Relaxed structures from a DFT study of the reaction C2H5O* → C2H4 + O* + H* at a full inhibitor layer of ethanol (bound by EtOH + OH* → C2H5O* + H2O; 4.5 per nm²) on hydroxylated monoclinic ZrO2(-111), with 4.5 bridging OH per nm²

They can include metastable forms and reference structures, such as a clean host or a free molecule. Learned potentials proposed many of the starting structures, and made any amorphous part.

A slab (C12H36O78Zr36), relaxed in r2SCAN+rVV10 with the first 45 atoms held:
162
Lattice="11.9703 0 0 -4.9808 11.1149 0 0 0 30" pbc="T T F"
H 0.136 2.003 6.001
H 6.455 5.707 6.001
H 0.808 9.414 6
H 7.439 2.711 6.131
H 1.79 6.416 6.131
H -3.862 10.115 6.135
O -0.314 2.757 6.399
O 6.005 6.461 6.4
O 0.357 10.167 6.4
O 7.946 3.331 6.665
O 2.297 7.037 6.664
O -3.355 10.739 6.665
O 10.665 0.424 7.316
O 5.014 4.129 7.315
O -0.636 7.834 7.316
O 4.149 0.677 7.63
O 8.146 0.699 7.563
Zr 9.684 2.355 7.648
O -1.501 4.382 7.631
O 2.496 4.404 7.561
Zr 4.033 6.059 7.648
O -3.155 8.109 7.562
O 4.819 8.087 7.63
Zr -1.617 9.764 7.648
Zr 3.741 2.632 8.046
Zr -1.91 6.337 8.046
Zr 4.411 10.042 8.046
Zr 6.226 0.108 8.101
Zr 0.575 3.813 8.1
Zr 6.894 7.518 8.101
O 1.751 2.014 8.175
O 8.07 5.719 8.178
O 2.42 9.424 8.178
Zr 0.501 0.4 8.405
Zr 6.821 4.106 8.405
Zr 1.17 7.811 8.405
O 5.89 2.14 8.743
O 0.24 5.845 8.743
O 6.559 9.55 8.743
O -0.659 2.231 9.026
O 5.661 5.936 9.027
O 0.01 9.641 9.027
O 8.57 3.07 9.241
O 2.919 6.775 9.241
O -2.731 10.48 9.241
O 3.797 3.039 9.983
O -1.848 6.728 9.982
O 4.474 10.448 9.985
O 6.682 0.183 10.309
O 1.029 3.886 10.306
O 7.35 7.604 10.307
O 0.247 0.32 10.542
O 6.565 4.028 10.536
O 0.913 7.733 10.543
Zr 5.557 2.039 10.848
Zr -0.09 5.731 10.85
Zr 6.215 9.443 10.85
O 4.249 0.47 11.003
O -1.404 4.162 11.026
O 4.905 7.874 10.993
Zr 6.044 6.038 11.135
Zr -0.258 2.326 11.161
Zr 0.394 9.748 11.162
Zr 8.622 3.545 11.267
Zr 2.961 7.258 11.272
Zr -2.677 10.99 11.257
O -1.553 9.149 11.436
O 9.766 1.724 11.466
O 4.108 5.447 11.463
Zr 8.419 0.163 11.584
Zr 2.765 3.866 11.595
Zr -2.869 7.573 11.564
O 1.804 1.886 11.902
O 8.113 5.574 11.877
O 2.451 9.29 11.897
O 7.304 1.993 12.064
O 1.648 5.697 12.068
O -3.99 9.408 12.082
O 4.533 2.915 12.433
O -1.126 6.598 12.439
O 5.16 10.248 12.449
O 6.166 6.655 13.141
O -0.145 2.909 13.165
O 0.455 10.269 13.189
O -2.269 11.088 13.396
O 8.991 3.657 13.45
O 3.325 7.374 13.454
O 8.134 0.08 13.713
O 2.489 3.795 13.722
O -3.174 7.49 13.679
O 0.194 0.239 13.966
Zr 7.895 5.496 14.021
Zr 2.214 9.206 14.044
Zr 1.573 1.752 14.114
O 6.57 3.952 14.164
O 0.901 7.638 14.19
Zr -3.553 9.531 14.252
Zr 7.732 2.102 14.369
Zr 4.592 3.36 14.369
Zr 2.091 5.816 14.376
Zr -1.076 7.025 14.385
Zr 5.257 10.76 14.379
O 5.778 1.528 14.7
Zr -1.227 3.599 14.661
O 0.123 5.235 14.728
Zr 5.095 7.312 14.665
Zr -0.629 11.025 14.73
O 6.527 9.007 14.838
O 9.841 1.627 14.92
O 4.204 5.384 14.911
O -1.524 8.982 14.941
O 3.384 1.836 15.135
O -2.34 5.456 15.149
O 4.014 9.149 15.136
O 0.442 2.635 15.719
O 6.796 6.373 15.682
O 1.105 10.065 15.71
O -2.973 10.904 15.821
O 7.847 2.706 16.291
O 2.192 6.394 16.307
H 7.219 0.313 16.787
H 6.509 4.192 16.791
H 7.929 7.724 16.763
H 0.872 7.892 16.815
H 1.459 4.039 16.852
C 7.304 6.83 16.921
C 1.631 10.527 16.947
C 0.82 3.156 16.987
H 5.98 2.537 17.133
C 6.858 3.208 17.144
H 0.319 6.242 17.139
H -0.135 0.618 17.152
C 1.206 6.9 17.16
H 6.797 9.96 17.191
C -3.177 10.792 17.209
H -0.992 4.323 17.277
H 7.951 6.057 17.35
H 5.532 7.961 17.448
H 2.286 9.755 17.367
H 4.826 0.508 17.492
H 1.404 2.402 17.524
H -2.728 9.854 17.577
C -4.653 10.839 17.578
H 2.338 0.497 17.71
C -0.424 3.524 17.776
H -1.082 2.661 17.899
C 6.156 7.155 17.857
C 0.492 10.833 17.899
H 5.526 6.275 18.007
H -0.116 9.942 18.072
C 7.38 3.325 18.565
H 8.247 3.989 18.596
C 1.724 6.995 18.584
H 2.6 7.645 18.626
H -4.783 10.863 18.663
H -0.163 3.91 18.764
H 6.52 7.497 18.828
H 5.844 0.083 18.859
H 7.692 2.347 18.936
H 2.02 6.008 18.947
H 6.612 3.724 19.233
H 0.959 7.397 19.254

A slab (C10H32O78Zr36), relaxed in r2SCAN+rVV10 with the first 45 atoms held:
156
Lattice="11.9703 0 0 -4.9808 11.1149 0 0 0 30" pbc="T T F"
H 0.136 2.003 6.001
H 6.455 5.707 6.001
H 0.808 9.414 6
H 7.439 2.711 6.131
H 1.79 6.416 6.131
H -3.862 10.115 6.135
O -0.314 2.757 6.399
O 6.005 6.461 6.4
O 0.357 10.167 6.4
O 7.946 3.331 6.665
O 2.297 7.037 6.664
O -3.355 10.739 6.665
O 10.665 0.424 7.316
O 5.014 4.129 7.315
O -0.636 7.834 7.316
O 4.149 0.677 7.63
O 8.146 0.699 7.563
Zr 9.684 2.355 7.648
O -1.501 4.382 7.631
O 2.496 4.404 7.561
Zr 4.033 6.059 7.648
O -3.155 8.109 7.562
O 4.819 8.087 7.63
Zr -1.617 9.764 7.648
Zr 3.741 2.632 8.046
Zr -1.91 6.337 8.046
Zr 4.411 10.042 8.046
Zr 6.226 0.108 8.101
Zr 0.575 3.813 8.1
Zr 6.894 7.518 8.101
O 1.751 2.014 8.175
O 8.07 5.719 8.178
O 2.42 9.424 8.178
Zr 0.501 0.4 8.405
Zr 6.821 4.106 8.405
Zr 1.17 7.811 8.405
O 5.89 2.14 8.743
O 0.24 5.845 8.743
O 6.559 9.55 8.743
O -0.659 2.231 9.026
O 5.661 5.936 9.027
O 0.01 9.641 9.027
O 8.57 3.07 9.241
O 2.919 6.775 9.241
O -2.731 10.48 9.241
O 3.801 3.047 9.98
O -1.847 6.734 9.981
O 4.478 10.462 9.981
O 6.685 0.175 10.308
O 1.03 3.892 10.306
O 7.348 7.608 10.297
O 0.248 0.326 10.541
O 6.561 4.026 10.537
O 0.92 7.734 10.545
Zr 5.567 2.026 10.834
Zr -0.096 5.735 10.848
Zr 6.213 9.445 10.847
O 4.25 0.462 10.987
O -1.409 4.169 11.017
O 4.896 7.877 10.964
Zr 6.056 6.035 11.127
Zr -0.266 2.33 11.165
Zr 0.39 9.738 11.163
Zr 8.612 3.576 11.289
Zr 2.976 7.259 11.283
Zr -2.677 10.992 11.25
O -1.554 9.149 11.445
O 9.767 1.732 11.489
O 4.117 5.439 11.495
Zr 8.422 0.17 11.576
Zr 2.763 3.864 11.586
Zr -2.884 7.56 11.566
O 1.803 1.897 11.906
O 8.099 5.593 11.886
O 2.464 9.279 11.913
O 7.301 1.996 12.057
O 1.642 5.701 12.075
O -3.992 9.412 12.069
O 4.51 2.854 12.415
O -1.122 6.609 12.44
O 5.148 10.241 12.444
O 6.168 6.736 13.089
O -0.135 2.962 13.16
O 0.469 10.274 13.187
O -2.264 11.091 13.389
O 8.981 3.663 13.453
O 3.349 7.337 13.511
O 8.138 0.105 13.707
O 2.539 3.831 13.726
O -3.168 7.527 13.684
O 0.188 0.285 13.894
Zr 1.555 1.765 14.112
O 6.532 3.949 14.096
Zr 7.793 5.586 14.144
Zr 2.253 9.206 14.055
O 0.899 7.658 14.215
Zr -3.529 9.563 14.232
Zr 7.75 2.134 14.347
Zr 4.621 3.255 14.335
Zr 2.027 5.835 14.341
Zr -1.102 7.042 14.381
Zr 5.251 10.815 14.36
Zr -1.258 3.63 14.645
O 5.786 1.527 14.698
O 0.111 5.268 14.723
Zr 5.261 7.44 14.691
Zr -0.617 10.996 14.722
O 6.536 9.099 14.814
O 9.842 1.66 14.922
O -1.52 9.016 14.956
O 3.384 1.798 15.129
O 4.181 5.317 15.14
O -2.332 5.488 15.136
O 4.03 9.221 15.153
O 6.697 6.413 15.598
O 0.436 2.664 15.699
O 1.126 10.067 15.709
O -3.059 10.92 15.812
H 3.952 5.389 16.082
O 7.872 2.817 16.242
O 2.225 6.324 16.32
H 6.172 3.943 16.598
H 7.235 0.333 16.771
H 1.419 4.016 16.915
H 0.937 7.838 16.85
C 1.627 10.56 16.943
C 0.768 3.135 16.998
C 6.943 3.357 17.136
H -0.209 0.574 17.17
H 0.379 6.199 17.217
C 1.269 6.85 17.204
H 6.745 9.914 17.229
C -3.239 10.773 17.2
H -1.042 4.318 17.257
H 4.838 0.603 17.412
H 2.259 9.795 17.405
H 1.321 2.359 17.534
H -2.783 9.828 17.535
H 8.095 5.108 17.61
C -4.708 10.803 17.595
H 2.284 0.467 17.711
H 6.426 2.539 17.661
C -0.504 3.494 17.747
H -1.177 2.636 17.811
C 0.465 10.914 17.851
H -0.172 10.042 18.014
C 7.617 4.279 18.135
C 1.834 6.964 18.607
H 2.713 7.613 18.61
H 8.371 3.733 18.704
H -4.819 10.839 18.682
H 5.791 0.165 18.82
H -0.281 3.841 18.758
H 6.884 4.694 18.832
H 2.137 5.983 18.98
H 1.092 7.382 19.292
